Relaxed point defects in Ca3MoO6 (R-3)

Each is one defect in a periodic cell, named by the atoms that it adds and removes. Nearby atoms may have rearranged, and its site needn't be the most stable one. Unless it was free, the lattice is the bulk crystal's, which may come from another functional.

O in place of one Ca atom (Ca23Mo8O49, charge -4), loosely relaxed in r2SCAN:
80
Lattice="0 0 -10.9386 -9.3468 5.3964 -3.6462 9.3468 5.3964 -3.6462" pbc="T T T"
O 0.551 9.283 -17.08
Ca -1.445 8.882 -15.958
O 3.055 8.224 -15.364
O -4.114 6.562 -15.323
Mo 9.294 5.417 -14.477
O -1.056 9.449 -13.82
O -1.61 5.511 -13.595
O 0.542 3.88 -13.466
O 7.763 5.47 -13.46
O 0.907 6.522 -13.467
Ca -3.844 5.843 -13.157
Ca 5.566 5.904 -13.15
Ca 2.321 8.361 -13.185
Mo -0.021 10.71 -12.774
Mo 4.636 2.683 -12.73
Ca -7.06 4.961 -12.364
Ca -1.463 3.541 -12.309
Ca 2.292 5.017 -12.344
Ca -0.899 7.321 -12.208
O -5.676 6.793 -12.055
O 3.69 6.81 -12.087
O -3.168 7.771 -12.08
O 0.594 9.07 -11.876
O 3.052 2.905 -11.655
O -3.715 3.903 -11.659
O 5.635 3.959 -11.689
Mo 4.678 8.061 -10.957
Mo -4.716 8.016 -10.939
O -1.034 4.765 -10.561
O -7.74 5.122 -10.188
O 1.629 5.224 -10.218
O -0.703 7.118 -10.053
O 3.125 8.319 -9.855
O 1.027 1.125 -9.842
O -4.093 6.615 -9.776
O 5.247 6.609 -9.806
Ca 0.812 8.794 -9.66
Ca -3 4.51 -9.466
Ca 6.115 4.467 -9.493
Ca 2.125 3.087 -9.413
Mo 0.073 5.442 -9.039
Ca -6.177 6.185 -8.701
Ca 3.115 6.225 -8.708
Ca -2.303 7.78 -8.669
O -0.026 3.614 -8.623
O -0.979 9.638 -8.459
O -3.219 2.46 -8.44
O 4.104 4.041 -8.444
O -5.268 4.112 -8.44
O 0.929 7.098 -8.28
O 7.681 5.506 -8.045
O -1.559 5.686 -7.951
O 1.564 4.996 -7.554
O -5.676 6.803 -6.514
O 3.73 6.788 -6.537
O -3.094 7.853 -6.463
O -0.547 1.426 -6.38
Ca 0.726 3.373 -6.373
O 3.066 2.817 -6.179
O 5.571 3.885 -6.165
O -3.726 3.881 -6.126
Ca 1.384 7.031 -6.129
Ca 7.017 5.712 -5.873
Ca -2.372 5.701 -5.85
Mo 4.658 8.038 -5.445
Ca -2.331 2.279 -5.075
Ca 3.755 4.825 -5.117
Ca -5.593 4.823 -5.04
O -0.934 4.099 -4.889
O -7.808 5.18 -4.762
O -0.57 6.757 -4.84
O 1.541 5.099 -4.738
O 5.276 6.52 -4.414
O 0.989 0.905 -4.21
Mo 0 5.303 -3.694
O -3.075 2.461 -2.878
O -5.299 4.155 -2.858
O 4.041 4.162 -2.879
Ca 1.433 1.781 -2.171
O -0.608 1.453 -1.087

O in place of one Ca atom (Ca23Mo8O49, charge +1, atomic moments summing to 0.9 μB), loosely relaxed in r2SCAN:
80
Lattice="0 0 -10.9386 -9.3468 5.3964 -3.6462 9.3468 5.3964 -3.6462" pbc="T T T"
O 0.57 9.312 -17.183
Ca -1.433 8.962 -16.01
O -4.054 6.604 -15.357
O 5.318 6.6 -15.37
O 3.053 8.283 -15.37
Mo 0.004 5.4 -14.566
O -0.936 9.524 -13.77
O 0.588 3.932 -13.484
O -1.553 5.576 -13.453
O 7.79 5.554 -13.51
O 0.926 6.598 -13.375
Ca -3.836 5.873 -13.188
Ca 5.575 5.936 -13.159
Ca 2.437 8.319 -13.21
Mo 4.688 2.708 -12.755
Mo 0.119 10.553 -12.589
Ca -1.484 3.503 -12.381
Ca -7.049 4.994 -12.396
Ca -0.932 7.512 -12.399
Ca 2.329 5.008 -12.316
O -3.148 7.876 -12.126
O -5.646 6.819 -12.032
O 3.692 6.813 -12.019
O 3.083 2.894 -11.7
O -3.7 3.956 -11.711
O 5.691 3.984 -11.706
O 0.641 9.186 -11.584
Mo -4.671 8.08 -10.968
Mo -0.061 0.097 -10.894
Mo 4.674 8.082 -10.93
O -0.987 4.303 -10.303
O -7.805 5.131 -10.15
O -0.599 7.053 -10.186
O 1.553 5.071 -10.083
O 0.997 1.161 -9.848
O -4.041 6.659 -9.825
O 3.119 8.287 -9.765
O 5.259 6.674 -9.748
Ca 2.325 2.943 -9.553
Ca 6.115 4.57 -9.553
Ca -3.213 4.46 -9.514
Mo -0.123 5.552 -9.303
Ca 0.919 8.642 -9.276
Ca -6.054 6.246 -8.719
Ca 3.212 6.215 -8.707
Ca -2.393 7.853 -8.665
O 4.063 4.083 -8.476
O -0.974 9.605 -8.505
O -3.225 2.471 -8.396
O -5.31 4.119 -8.44
O 7.824 5.759 -8.226
O -0.542 2.537 -8.092
O -1.577 5.615 -8.112
O 0.428 3.544 -7.997
O 0.968 6.512 -8.028
O -0.705 1.939 -6.91
O -5.64 6.849 -6.56
O 3.687 6.788 -6.528
O -3.044 7.88 -6.509
O 5.629 3.948 -6.232
O -3.744 3.97 -6.181
O 3.155 2.918 -6.15
Ca 7.047 5.743 -5.946
Ca -2.324 5.757 -5.893
Ca 1.457 7.226 -5.894
Ca 0.955 3.252 -5.713
Mo 4.671 8.073 -5.485
Ca -2.417 2.466 -5.058
Ca -5.568 4.904 -5.067
Ca 3.846 4.895 -5.041
O -0.933 4.194 -4.801
O -7.8 5.227 -4.82
O 1.57 5.218 -4.735
O -0.575 6.847 -4.735
O 0.965 1.256 -4.502
O -3.075 2.484 -2.906
O -5.297 4.167 -2.889
O 4.072 4.206 -2.858
Ca 1.48 1.818 -2.24
O -0.584 1.45 -1.193

O in place of one Ca atom (Ca23Mo8O49, charge -1, atomic moments summing to 0.9 μB), loosely relaxed in r2SCAN:
80
Lattice="0 0 -10.9386 -9.3468 5.3964 -3.6462 9.3468 5.3964 -3.6462" pbc="T T T"
O 0.557 9.323 -17.111
Ca -1.456 8.944 -16.02
O 5.266 6.582 -15.354
O 3.036 8.264 -15.359
O -4.064 6.598 -15.349
O -1.032 9.495 -13.866
O 7.769 5.522 -13.554
O 0.581 3.926 -13.465
O -1.55 5.591 -13.429
O 0.933 6.584 -13.434
Ca -3.82 5.871 -13.161
Ca 5.574 5.925 -13.159
Ca 2.328 8.408 -13.156
Ca -0.91 7.64 -12.472
Ca -1.48 3.502 -12.364
Ca -7.071 5.008 -12.356
Ca 2.325 5.029 -12.357
O -5.648 6.817 -12.057
O 3.693 6.825 -12.054
O -3.177 7.862 -12.087
O 3.06 2.907 -11.784
O 0.602 9.22 -11.772
O -3.701 3.939 -11.688
O 5.653 3.962 -11.719
Mo -0.045 0.049 -10.9
Mo -4.716 8.064 -10.937
Mo 4.684 8.065 -10.938
O -0.966 4.305 -10.265
O -0.669 7.064 -10.282
O -7.762 5.154 -10.189
O 1.549 5.086 -10.094
O 1.048 1.14 -9.936
O -4.084 6.636 -9.816
O 5.222 6.624 -9.77
O 3.122 8.296 -9.798
Ca 2.42 2.917 -9.664
Ca 0.875 8.746 -9.579
Ca -3.192 4.467 -9.497
Ca 6.099 4.528 -9.528
Mo -0.122 5.63 -9.331
Mo 9.31 5.379 -9.163
Ca -6.142 6.185 -8.711
Ca 3.173 6.24 -8.721
Ca -2.397 7.854 -8.701
O -0.951 9.571 -8.498
O -3.198 2.459 -8.389
O -5.266 4.108 -8.436
O 4.029 4.088 -8.447
O -1.626 5.722 -8.155
O 0.946 6.742 -8.161
O 0.859 3.038 -7.99
O 7.708 5.525 -8.048
O 0.337 4.227 -7.67
O -5.618 6.801 -6.558
O 3.651 6.789 -6.534
O -3.048 7.855 -6.528
O -0.652 1.455 -6.393
O 5.575 3.931 -6.188
O 3.132 2.878 -6.116
O -3.728 3.907 -6.141
Ca -2.322 5.699 -5.92
Ca 7.024 5.711 -5.893
Ca 1.41 7.22 -5.942
Ca 0.851 3.086 -5.689
Mo -4.655 8.078 -5.506
Mo 4.642 8.066 -5.464
Ca -2.385 2.309 -5.053
Ca 3.783 4.884 -5.062
Ca -5.567 4.859 -5.048
O -7.797 5.178 -4.834
O 1.511 5.166 -4.777
O -0.609 6.806 -4.781
O -0.998 4.141 -4.728
O 1.009 1.182 -4.37
Mo -0.02 5.375 -3.639
O -3.103 2.46 -2.879
O -5.301 4.175 -2.861
O 4.082 4.191 -2.9
Ca 1.461 1.785 -2.229
O -0.597 1.439 -1.177

O in place of one Ca atom (Ca23Mo8O49, charge -3, atomic moments summing to 0.9 μB), loosely relaxed in r2SCAN:
80
Lattice="0 0 -10.9386 -9.3468 5.3964 -3.6462 9.3468 5.3964 -3.6462" pbc="T T T"
O 0.55 9.29 -17.096
Ca -1.45 8.903 -15.979
O 3.027 8.238 -15.375
O 5.263 6.539 -15.349
O -4.099 6.57 -15.33
Mo 9.296 5.408 -14.527
O -1.048 9.447 -13.823
O -1.588 5.538 -13.508
O 7.761 5.472 -13.521
O 0.918 6.557 -13.456
O 0.543 3.908 -13.422
Ca -3.836 5.847 -13.155
Ca 5.573 5.914 -13.154
Ca 2.325 8.392 -13.185
Mo -0.032 10.765 -12.806
Ca -7.063 4.976 -12.376
Ca -1.476 3.526 -12.287
Ca 2.304 5.029 -12.333
Ca -0.891 7.482 -12.305
O -5.664 6.804 -12.056
O 3.688 6.824 -12.085
O -3.17 7.807 -12.082
O 0.614 9.172 -11.844
O 3.058 2.897 -11.692
O -3.731 3.908 -11.659
O 5.647 3.957 -11.708
Mo 4.674 8.059 -10.952
Mo -4.704 8.036 -10.936
O -1.011 4.501 -10.364
O -7.762 5.155 -10.212
O 1.631 5.192 -10.18
O -0.659 6.977 -10.134
O 1.049 1.11 -9.915
O -4.088 6.619 -9.785
O 5.221 6.612 -9.788
O 3.125 8.306 -9.839
Ca 0.832 8.749 -9.661
Ca 2.226 3.016 -9.496
Ca -3.085 4.499 -9.461
Ca 6.108 4.493 -9.515
Mo 0.057 5.433 -9.049
Ca -6.17 6.197 -8.71
Ca 3.115 6.229 -8.697
Ca -2.276 7.747 -8.701
O 0.213 3.516 -8.506
O -0.966 9.596 -8.5
O -3.214 2.46 -8.421
O -5.274 4.119 -8.436
O 4.088 4.065 -8.431
O 0.94 7.072 -8.249
O 7.69 5.519 -8.048
O -1.535 5.631 -7.962
O 1.343 4.965 -7.555
O -5.67 6.803 -6.531
O 3.681 6.765 -6.519
O -3.086 7.838 -6.502
O -0.639 1.43 -6.434
O 3.082 2.841 -6.169
Ca 0.757 3.259 -6.184
O 5.584 3.878 -6.15
O -3.731 3.888 -6.13
Ca 1.369 7.1 -6.051
Ca 7.014 5.701 -5.878
Ca -2.362 5.696 -5.845
Mo 4.643 8.041 -5.452
Mo -4.693 8.073 -5.465
Ca -2.363 2.29 -5.062
Ca 3.767 4.829 -5.079
Ca -5.595 4.834 -5.05
O -0.95 4.103 -4.824
O -7.821 5.17 -4.831
O -0.591 6.766 -4.803
O 1.531 5.1 -4.722
O 0.974 1.094 -4.336
Mo -0.004 5.319 -3.654
O -3.103 2.453 -2.875
O -5.302 4.154 -2.868
O 4.051 4.174 -2.875
Ca 1.429 1.791 -2.21
O -0.615 1.437 -1.132

O in place of one Mo atom (Ca24Mo7O49, charge +2, atomic moments summing to 1.7 μB), loosely relaxed in r2SCAN:
80
Lattice="0 0 -10.9386 -9.3468 5.3964 -3.6462 9.3468 5.3964 -3.6462" pbc="T T T"
O 0.576 9.38 -17.059
Mo 4.609 8.121 -16.373
Ca -1.526 8.957 -16.145
O -4.048 6.636 -15.341
O 3.012 8.381 -15.323
O 5.136 6.643 -15.232
O -1.096 9.878 -13.945
O 7.726 5.624 -13.597
O 0.574 3.934 -13.494
O -1.56 5.57 -13.477
O 0.946 6.583 -13.491
Ca -3.821 5.926 -13.162
Ca 5.463 5.914 -13.115
Ca 2.375 8.381 -13.132
Ca -1.462 3.541 -12.369
Ca 2.279 5.045 -12.317
Ca -7.048 5.091 -12.29
Ca -0.909 7.499 -12.349
O -3.142 7.953 -12.137
O -5.636 6.883 -12.049
O 3.682 6.855 -11.972
O 5.671 3.991 -11.773
O 3.066 2.917 -11.675
O -3.687 3.976 -11.734
O 0.715 8.849 -11.604
Mo 4.651 8.105 -10.893
O -1.013 4.089 -10.194
O -0.61 6.844 -10.18
O 1.587 5.161 -10.13
O -7.593 5.399 -9.931
O -4.019 6.672 -9.875
O 0.927 1.201 -9.77
Ca 5.91 4.503 -9.666
O 5.268 6.673 -9.722
O 3.158 8.31 -9.722
Ca 2.308 3.026 -9.515
Ca -3.219 4.512 -9.55
O 8.185 5.628 -9.514
Ca 0.887 8.521 -9.403
Mo -0.027 5.36 -9.116
Ca -0.947 2.17 -8.817
O -8.362 5.495 -8.751
Ca 3.191 6.248 -8.658
Ca -2.312 7.737 -8.749
Ca -5.871 6.337 -8.601
O -3.174 2.47 -8.39
O -5.253 4.136 -8.389
O 4.035 4.137 -8.43
O -0.927 9.532 -8.397
O 0.541 3.801 -8.09
O -1.635 5.586 -8.085
O 0.944 6.604 -8.005
Mo 4.674 2.733 -7.301
O -3.143 7.865 -6.593
O -0.897 1.425 -6.547
O -5.701 6.773 -6.45
O 3.649 6.847 -6.486
O 5.648 3.973 -6.188
O 3.183 2.929 -6.133
O -3.734 3.947 -6.121
Ca 0.873 3.251 -5.958
Ca -2.334 5.753 -5.905
Ca 1.421 7.255 -5.849
Ca 6.895 5.752 -5.444
Ca -2.475 2.478 -4.964
Ca -5.538 4.888 -5.017
Ca 3.755 4.9 -5.033
O -0.959 4.161 -4.835
O -7.807 5.175 -4.779
O 1.495 5.178 -4.833
O -0.629 6.869 -4.745
O 1.136 1.367 -4.511
Mo -9.302 5.387 -3.654
Mo -0.016 5.382 -3.669
O 3.993 4.169 -2.868
O -3.078 2.338 -2.801
O -5.309 4.209 -2.845
Ca 1.477 1.862 -2.188
Mo 4.643 2.688 -1.825
O -0.539 1.438 -1.149

O in place of one Mo atom (Ca24Mo7O49, charge -2), loosely relaxed in r2SCAN:
80
Lattice="0 0 -10.9386 -9.3468 5.3964 -3.6462 9.3468 5.3964 -3.6462" pbc="T T T"
O 0.626 9.084 -16.852
Ca -1.335 8.969 -16.08
O -4.029 6.631 -15.335
O 3.148 8.288 -15.33
O 8.782 5.694 -14.655
Mo -0.024 5.356 -14.54
O -0.978 9.481 -13.809
O 7.779 5.731 -13.675
O 0.529 3.908 -13.362
O -1.542 5.595 -13.367
O 0.949 6.602 -13.427
Ca -3.807 5.885 -13.169
Ca 5.495 5.934 -13.241
Ca 2.318 8.455 -13.204
Mo -4.686 2.706 -12.761
Mo 4.71 2.725 -12.762
Mo 0.012 10.774 -12.767
Ca -7.211 5.077 -12.624
Ca 2.325 5.038 -12.361
Ca -1.497 3.563 -12.289
Ca -0.85 7.59 -12.297
O -5.611 6.855 -12.084
O 3.706 6.869 -12.131
O -3.132 7.858 -12.07
O 5.731 4.068 -11.784
O 3.153 2.963 -11.671
O -3.681 3.98 -11.685
O 0.625 9.309 -11.694
Mo -4.692 8.056 -10.957
Mo 4.66 8.065 -10.957
O -0.997 4.169 -10.152
O -7.767 5.2 -10.188
O 1.587 5.204 -10.181
O -0.629 6.958 -10.107
O -4.114 6.643 -9.786
O 5.257 6.626 -9.831
O 3.161 8.248 -9.839
O 0.972 1.451 -9.656
Ca 6.15 4.511 -9.573
Ca 2.345 3.081 -9.514
Ca -3.218 4.542 -9.499
Ca 0.858 8.785 -9.324
Mo 0.005 5.455 -9.095
Ca -0.819 2.234 -8.714
Ca -6.169 6.242 -8.683
Ca 3.215 6.247 -8.703
Ca -2.38 7.763 -8.674
O -3.148 2.442 -8.48
O -1.122 9.615 -8.508
O -5.273 4.134 -8.43
O 4.113 4.139 -8.423
O 7.701 5.588 -8.093
O 1.016 6.685 -8.054
O 0.597 3.996 -7.994
O -1.627 5.637 -8.044
O -5.588 6.909 -6.568
O -0.636 1.496 -6.521
O 3.711 6.795 -6.541
O -3.024 7.873 -6.501
O 3.104 2.891 -6.181
O -3.675 3.892 -6.222
O 5.591 3.888 -6.156
Ca 6.939 5.717 -5.951
Ca 0.845 3.175 -5.858
Ca -2.318 5.73 -5.876
Ca 1.461 7.167 -5.841
Ca -2.352 2.325 -5.055
Ca -5.483 4.883 -5.098
Ca 3.802 4.856 -5.067
O -7.552 5.189 -5.012
O -0.97 4.134 -4.743
O 1.536 5.104 -4.693
O -0.633 6.752 -4.705
O 5.295 6.561 -4.46
O 0.956 1.273 -4.381
O -3.013 2.499 -2.859
O -5.23 4.158 -2.912
O 4.058 4.223 -2.889
Ca 1.467 1.749 -2.076
O -0.755 1.391 -0.972

O in place of one Mo atom (Ca24Mo7O49, charge -4), loosely relaxed in r2SCAN:
80
Lattice="0 0 -10.9386 -9.3468 5.3964 -3.6462 9.3468 5.3964 -3.6462" pbc="T T T"
Ca -1.094 9.167 -17.029
O -4.078 6.599 -15.348
O 5.322 6.564 -15.335
O 3.174 8.29 -15.299
Mo -0.014 5.427 -14.598
O -0.971 9.488 -13.759
O 0.956 6.654 -13.458
O 0.531 4.006 -13.422
O -1.545 5.672 -13.433
Ca -3.808 5.912 -13.178
Ca 5.464 5.932 -13.087
Ca 2.326 8.479 -13.144
O 7.503 5.637 -12.853
Mo 4.672 2.713 -12.767
Mo -4.602 2.674 -12.734
Mo -0.027 10.743 -12.742
Ca -7.109 4.991 -12.503
Ca 2.321 5.025 -12.373
Ca -1.436 3.636 -12.285
Ca -0.826 7.618 -12.277
O -5.665 6.87 -12.168
O -3.127 7.859 -12.06
O 3.629 6.903 -12
O -0.555 1.635 -11.835
O 2.964 2.847 -11.77
O -3.653 4 -11.672
O 0.637 9.326 -11.706
O 5.365 3.991 -11.629
O 0.279 0.706 -11.046
Mo 4.619 8.095 -10.861
O -7.765 5.187 -10.226
O 1.582 5.158 -10.19
O -1.062 4.126 -10.117
O -0.587 6.85 -10.111
O 0.884 1.359 -9.872
O -4.204 6.596 -9.882
O 5.29 6.622 -9.783
O 3.175 8.21 -9.678
Ca 2.338 3.051 -9.613
Ca 6.202 4.528 -9.63
Ca -3.27 4.523 -9.476
Mo -0.009 5.362 -9.086
Ca 0.821 8.769 -8.902
Ca -2.458 7.647 -8.777
Ca -0.982 2.083 -8.677
Ca -6.232 6.231 -8.682
Ca 3.219 6.193 -8.697
O 4.098 4.105 -8.519
O -3.235 2.553 -8.395
O -1.252 9.336 -8.38
O -5.327 4.164 -8.335
O 0.621 3.81 -8.104
O -1.634 5.588 -8.011
O 7.746 5.588 -7.983
O 1.018 6.473 -7.943
Mo 4.622 2.691 -7.341
O -5.603 6.968 -6.654
O -0.703 1.51 -6.467
O 3.781 6.778 -6.525
O -3.086 7.891 -6.515
O 1.081 9.077 -6.476
O 3.092 2.915 -6.218
O 5.557 3.907 -6.22
O -3.702 3.916 -6.114
Ca 0.806 3.185 -5.91
Ca -2.344 5.783 -5.839
Ca 1.589 7.14 -5.814
O -7.504 5.164 -5.653
Ca 7.169 5.644 -5.689
Ca -5.535 4.897 -5.086
Ca -2.348 2.314 -4.993
Ca 3.837 4.839 -5.028
O -0.989 4.185 -4.759
O -0.534 6.817 -4.82
O 1.559 5.092 -4.717
O 0.961 1.35 -4.481
O -5.182 4.14 -2.883
O 4.015 4.254 -2.881
O -2.944 2.465 -2.771
Ca 1.425 1.789 -2.246

O in place of one Mo atom (Ca24Mo7O49, charge -6), loosely relaxed in r2SCAN:
80
Lattice="0 0 -10.9386 -9.3468 5.3964 -3.6462 9.3468 5.3964 -3.6462" pbc="T T T"
Ca -0.285 10.566 -17.991
O 0.918 9.161 -16.866
O -4.088 6.547 -15.344
O 3.18 8.174 -15.228
O -0.648 9.368 -13.706
O 0.547 3.926 -13.417
O -1.556 5.589 -13.415
O 0.947 6.57 -13.437
Ca 5.402 5.878 -13.297
Ca -3.789 5.859 -13.193
Ca 2.305 8.397 -13.132
O 7.457 5.644 -12.782
Mo 0.094 10.696 -12.592
Ca 2.299 4.96 -12.357
Ca -1.481 3.487 -12.326
Ca -0.865 7.563 -12.331
Ca -6.983 4.936 -12.247
O -5.537 6.845 -12.189
O 3.659 6.84 -12.054
O -3.097 7.81 -12.027
O 2.938 2.845 -11.736
O -3.692 3.914 -11.699
O 5.318 3.938 -11.709
O 0.716 9.243 -11.558
Mo -4.655 8.099 -11.052
Mo 4.655 8.081 -10.92
Ca 6.941 5.058 -10.734
O -1.072 4.157 -10.15
O 1.58 5.129 -10.163
O -0.641 6.837 -10.187
O 0.641 1.775 -10.14
O -7.62 5.183 -10.018
O 5.323 6.608 -9.875
O -4.183 6.593 -9.836
O 3.15 8.214 -9.777
Ca -3.284 4.558 -9.551
Ca 2.364 3.002 -9.541
Ca 0.801 8.649 -9.338
Mo -0.041 5.386 -9.113
O 1.083 1.362 -8.747
Ca -0.968 2.217 -8.661
Ca 3.219 6.191 -8.74
Ca -2.448 7.685 -8.746
O -1.176 9.348 -8.679
Ca -6.121 6.297 -8.632
O -3.25 2.547 -8.486
O -5.317 4.136 -8.376
O 4 4.115 -8.375
O 0.992 6.646 -8.085
O 0.504 4.001 -7.961
O 7.819 5.519 -8.039
O -1.673 5.613 -8.036
O -3.333 7.757 -6.643
O -0.737 1.38 -6.463
O -5.799 6.731 -6.464
O 3.617 6.771 -6.549
O 3.072 2.841 -6.201
O 5.526 3.864 -6.173
O -3.718 3.878 -6.128
Ca 0.831 3.08 -5.912
Ca 7.043 5.623 -5.912
Ca -2.372 5.781 -5.851
Ca 1.362 7.169 -5.871
Mo -4.758 8.037 -5.489
Mo 4.649 8.017 -5.49
Ca 3.735 4.789 -5.122
Ca -2.349 2.265 -5.01
Ca -5.624 4.848 -5.028
O -7.712 5.078 -4.889
O -1.002 4.067 -4.754
O 1.501 5.058 -4.767
O -0.62 6.677 -4.764
O 5.284 6.471 -4.513
O 0.994 1.304 -4.374
Mo -0.029 5.333 -3.648
O 3.914 4.15 -2.955
O -3.151 2.446 -2.93
O -5.275 4.133 -2.84
Ca 1.282 1.674 -2.037
O -0.819 1.492 -1.351

O in place of one Mo atom (Ca24Mo7O49, charge +3, atomic moments summing to 0.9 μB), loosely relaxed in r2SCAN:
80
Lattice="0 0 -10.9386 -9.3468 5.3964 -3.6462 9.3468 5.3964 -3.6462" pbc="T T T"
O 0.579 9.379 -17.045
Mo 4.631 8.117 -16.372
Ca -1.54 8.919 -16.225
O -4.029 6.631 -15.348
O 3.017 8.376 -15.349
O 5.133 6.647 -15.214
O -1.202 9.937 -14.001
O 7.743 5.614 -13.595
O 0.588 3.933 -13.505
O -1.54 5.614 -13.451
O 0.944 6.62 -13.437
Ca 2.486 8.299 -13.185
Ca -3.808 5.938 -13.15
Ca 5.489 5.894 -13.117
Ca -1.452 3.561 -12.371
Ca 2.284 5.025 -12.299
Ca -7.016 5.075 -12.319
Ca -0.899 7.553 -12.349
O -3.15 7.981 -12.106
O -5.634 6.881 -12.025
O 3.723 6.812 -11.948
O 5.706 3.973 -11.799
O 0.795 9.41 -11.773
O -3.682 3.979 -11.723
O 3.092 2.911 -11.647
O -0.983 4.148 -10.216
O -0.548 6.928 -10.212
O 1.607 5.163 -10.107
O -7.575 5.19 -9.909
O -4.025 6.661 -9.854
O 3.145 8.325 -9.773
O 0.939 1.194 -9.747
Ca 5.751 4.455 -9.684
O 7.952 5.693 -9.658
O 5.269 6.67 -9.684
Ca -3.194 4.518 -9.55
Ca 2.298 3.024 -9.485
Ca 0.904 8.586 -9.475
Mo -0.004 5.394 -9.109
Ca -0.931 2.219 -8.898
O -8.582 5.269 -8.867
Ca -2.3 7.746 -8.768
Ca -5.888 6.27 -8.591
Ca 3.179 6.279 -8.643
O -3.138 2.451 -8.373
O -5.213 4.092 -8.414
O -0.899 9.54 -8.42
O 3.976 4.136 -8.349
O -1.617 5.621 -8.107
O 0.526 3.842 -8.043
O 0.948 6.67 -8.033
Mo -4.665 2.694 -7.242
Mo 4.659 2.718 -7.25
O -0.927 1.441 -6.591
O -3.151 7.839 -6.622
O 3.672 6.846 -6.485
O -5.717 6.773 -6.45
O 5.632 3.969 -6.164
O 3.154 2.876 -6.065
O -3.732 3.945 -6.119
Ca 0.872 3.222 -5.893
Ca -2.322 5.743 -5.92
Ca 1.437 7.256 -5.864
Mo -4.7 8.067 -5.485
Ca 6.902 5.748 -5.426
Ca -5.523 4.889 -5.01
Ca 3.757 4.898 -5.021
Ca -2.504 2.502 -4.917
O -0.96 4.16 -4.794
O -7.788 5.176 -4.766
O 1.496 5.188 -4.815
O -0.616 6.871 -4.743
O 1.068 1.004 -4.397
Mo -0.012 5.404 -3.651
Mo -9.285 5.382 -3.642
O -5.278 4.203 -2.85
O 3.99 4.162 -2.851
O -3.05 2.329 -2.772
Ca 1.48 1.858 -2.153
O -0.529 1.455 -1.109

O in place of one Mo atom (Ca24Mo7O49, charge +1, atomic moments summing to 0.9 μB), loosely relaxed in r2SCAN:
80
Lattice="0 0 -10.9386 -9.3468 5.3964 -3.6462 9.3468 5.3964 -3.6462" pbc="T T T"
O 0.561 9.371 -17.035
Mo 4.618 8.115 -16.375
Ca -1.53 8.978 -16.064
O 5.159 6.612 -15.26
O -4.04 6.65 -15.32
O 3.035 8.362 -15.345
O -1.173 9.785 -13.884
O -5.281 4.216 -13.785
O 7.723 5.61 -13.579
O 0.578 3.927 -13.491
O 0.972 6.596 -13.517
O -1.533 5.597 -13.442
Ca -3.788 5.938 -13.145
Ca 5.453 5.921 -13.134
Ca 2.37 8.449 -13.123
Ca -1.448 3.542 -12.354
Ca -0.871 7.631 -12.378
Ca 2.276 5.047 -12.325
Ca -7.019 5.086 -12.317
O -5.616 6.893 -12.074
O -3.145 7.971 -12.123
O 3.671 6.87 -11.988
O 5.621 4.016 -11.779
O 3.041 2.911 -11.682
O -3.678 3.968 -11.723
O 0.772 8.918 -11.628
Mo 4.648 8.103 -10.895
O -1.013 4.065 -10.169
O -0.639 6.83 -10.189
O 1.576 5.16 -10.137
O -7.375 5.379 -10.009
O -4.003 6.676 -9.881
O 0.92 1.199 -9.756
Ca 5.917 4.533 -9.669
O 5.221 6.685 -9.719
O 3.148 8.326 -9.729
Ca 2.291 3.03 -9.503
Ca -3.214 4.509 -9.543
Ca 0.89 8.556 -9.478
O 8.014 5.603 -9.431
Mo -0.038 5.368 -9.114
O -8.376 5.497 -8.978
Ca -0.95 2.142 -8.744
Ca 3.168 6.262 -8.663
Ca -2.316 7.741 -8.738
Ca -5.84 6.35 -8.591
O -3.189 2.462 -8.407
O -5.223 4.154 -8.361
O 4.024 4.151 -8.426
O -0.921 9.534 -8.404
O 0.54 3.818 -8.059
O -1.644 5.589 -8.072
O 0.933 6.619 -8.02
Mo 4.677 2.742 -7.311
O -3.139 7.871 -6.573
O -0.983 1.439 -6.518
O 3.648 6.849 -6.498
O -5.69 6.761 -6.426
O 5.648 3.974 -6.18
O 3.18 2.927 -6.145
O -3.723 3.937 -6.103
Ca 0.841 3.164 -5.917
Ca -2.333 5.748 -5.895
Ca 1.407 7.241 -5.856
Ca 6.911 5.749 -5.491
Ca 3.739 4.889 -5.053
Ca -2.469 2.439 -4.971
Ca -5.526 4.885 -5.013
O 1.477 5.155 -4.856
O -0.977 4.162 -4.802
O -7.794 5.173 -4.744
O -0.636 6.867 -4.748
O 1.219 1.269 -4.52
Mo -0.019 5.391 -3.656
Mo -9.31 5.375 -3.638
O 3.978 4.158 -2.886
O -3.067 2.343 -2.796
Ca 1.468 1.83 -2.219
Mo 4.636 2.692 -1.819
O -0.537 1.431 -1.139
